Relaxed crystal structures

SrYAl3O7 (Cmm2), relaxed in r2SCAN:
{"group": "Cmm2", "cell": {"a": 10.906, "b": 11.109, "c": 5.118}, "sites": [["Sr", "4e", 0, 0.1611, 0], ["Y", "4d", 0.3405, 0, 0.0268], ["Al", "4c", 0.25, 0.25, 0.4998], ["Al", "4d", 0.1498, 0, 0.47], ["Al", "4e", 0, 0.3601, 0.5496], ["O", "2a", 0, 0, 0.3583], ["O", "2b", 0, 0.5, 0.7127], ["O", "4d", 0.1628, 0, 0.8054], ["O", "4e", 0, 0.3746, 0.2106], ["O", "8f", 0.1257, 0.2897, 0.6952], ["O", "8f", 0.2203, 0.122, 0.3034]]}
